Relaxed crystal structures

KNaNb2O6 (Pmc21), relaxed in r2SCAN:
{"group": "Pmc2_1", "cell": {"a": 7.872, "b": 5.663, "c": 5.707}, "sites": [["K", "2a", 0, 0.2492, 0], ["Na", "2b", 0.5, 0.2425, 0.0372], ["Nb", "4c", 0.2528, 0.2506, 0.5143], ["O", "2a", 0, 0.2567, 0.4791], ["O", "2b", 0.5, 0.2374, 0.4679], ["O", "4c", 0.2511, 0.0041, 0.7323], ["O", "4c", 0.26, 0.4969, 0.2257]]}

RbNaNb2O6 (Pm), relaxed in r2SCAN:
{"group": "Pm", "cell": {"a": 4.016, "b": 7.893, "c": 4.117, "beta": 90.42}, "sites": [["Rb", "1a", 0, 0, 0], ["Na", "1b", 0.0243, 0.5, 0.9399], ["Nb", "2c", 0.5153, 0.255, 0.4772], ["O", "1a", 0.4863, 0, 0.5177], ["O", "1b", 0.4753, 0.5, 0.5427], ["O", "2c", 0.4895, 0.2618, 0.0302], ["O", "2c", 0.9837, 0.2591, 0.5234]]}

RbNaNb2O6 (Amm2), relaxed in r2SCAN:
{"group": "Amm2", "cell": {"a": 3.939, "b": 7.87, "c": 8.521}, "sites": [["Rb", "2a", 0, 0, 0], ["Na", "2a", 0, 0, 0.4498], ["Nb", "4e", 0.5, 0.246, 0.7328], ["O", "2b", 0.5, 0, 0.2554], ["O", "2b", 0.5, 0, 0.7748], ["O", "4d", 0, 0.2447, 0.266], ["O", "4e", 0.5, 0.2303, 0.5203]]}

KNaNb2O6 (Cm), relaxed in r2SCAN:
{"group": "Cm", "cell": {"a": 8.18, "b": 7.856, "c": 3.962, "beta": 90.32}, "sites": [["K", "2a", 0, 0, 0], ["Na", "2a", 0.4622, 0, 0.0174], ["Nb", "4b", 0.238, 0.253, 0.5098], ["O", "2a", 0.2518, 0, 0.4865], ["O", "2a", 0.7772, 0, 0.487], ["O", "4b", 0.0133, 0.2673, 0.493], ["O", "4b", 0.264, 0.2459, 0.9908]]}

NaAgNb2O6 (R3), relaxed in r2SCAN:
{"group": "R3", "cell": {"a": 5.518, "c": 13.818}, "sites": [["Na", "3a", 0, 0, 0.273], ["Ag", "3a", 0, 0, 0.7585], ["Nb", "3a", 0, 0, 0.0127], ["Nb", "3a", 0, 0, 0.5142], ["O", "9b", 0.1044, 0.3361, 0.0806], ["O", "9b", 0.6652, 0.8997, 0.5813]]}

RbNaNb2O6 (Pm), relaxed in r2SCAN:
{"group": "Pm", "cell": {"a": 4.15, "b": 3.95, "c": 7.98, "beta": 90.47}, "sites": [["Rb", "1a", 0, 0, 0], ["Na", "1a", 0.0688, 0, 0.4928], ["Nb", "1b", 0.5217, 0.5, 0.7385], ["Nb", "1b", 0.526, 0.5, 0.2494], ["O", "1a", 0.4675, 0, 0.7504], ["O", "1a", 0.4714, 0, 0.2659], ["O", "1b", 0.4547, 0.5, 0.5049], ["O", "1b", 0.4849, 0.5, 0.0088], ["O", "1b", 0.9635, 0.5, 0.7406], ["O", "1b", 0.9671, 0.5, 0.2669]]}

RbNaNb2O6 (P4mm), relaxed in r2SCAN:
{"group": "P4mm", "cell": {"a": 3.871, "c": 9.565}, "sites": [["Rb", "1a", 0, 0, 0], ["Na", "1a", 0, 0, 0.4666], ["Nb", "1b", 0.5, 0.5, 0.2734], ["Nb", "1b", 0.5, 0.5, 0.7213], ["O", "1b", 0.5, 0.5, 0.0865], ["O", "1b", 0.5, 0.5, 0.5351], ["O", "2c", 0.5, 0, 0.3138], ["O", "2c", 0.5, 0, 0.767]]}

RbNaNb2O6 (P4mm), relaxed in PBEsol:
{"group": "P4mm", "cell": {"a": 3.96, "c": 8.205}, "sites": [["Rb", "1a", 0, 0, 0], ["Na", "1a", 0, 0, 0.4798], ["Nb", "1b", 0.5, 0.5, 0.2467], ["Nb", "1b", 0.5, 0.5, 0.7341], ["O", "1b", 0.5, 0.5, 0.0205], ["O", "1b", 0.5, 0.5, 0.5113], ["O", "2c", 0.5, 0, 0.2735], ["O", "2c", 0.5, 0, 0.755]]}

RbNaNb2O6 (Amm2), relaxed in r2SCAN:
{"group": "Amm2", "cell": {"a": 3.947, "b": 7.886, "c": 16.895}, "sites": [["Rb", "2a", 0, 0, 0], ["Rb", "2a", 0, 0, 0.2471], ["Na", "2a", 0, 0, 0.4761], ["Na", "2a", 0, 0, 0.7289], ["Nb", "4e", 0.5, 0.2438, 0.6165], ["Nb", "4e", 0.5, 0.2475, 0.8666], ["O", "2b", 0.5, 0, 0.1267], ["O", "2b", 0.5, 0, 0.3785], ["O", "2b", 0.5, 0, 0.639], ["O", "2b", 0.5, 0, 0.8848], ["O", "4d", 0, 0.2425, 0.6317], ["O", "4d", 0, 0.2448, 0.3824], ["O", "4e", 0.5, 0.2302, 0.509], ["O", "4e", 0.5, 0.238, 0.7591]]}
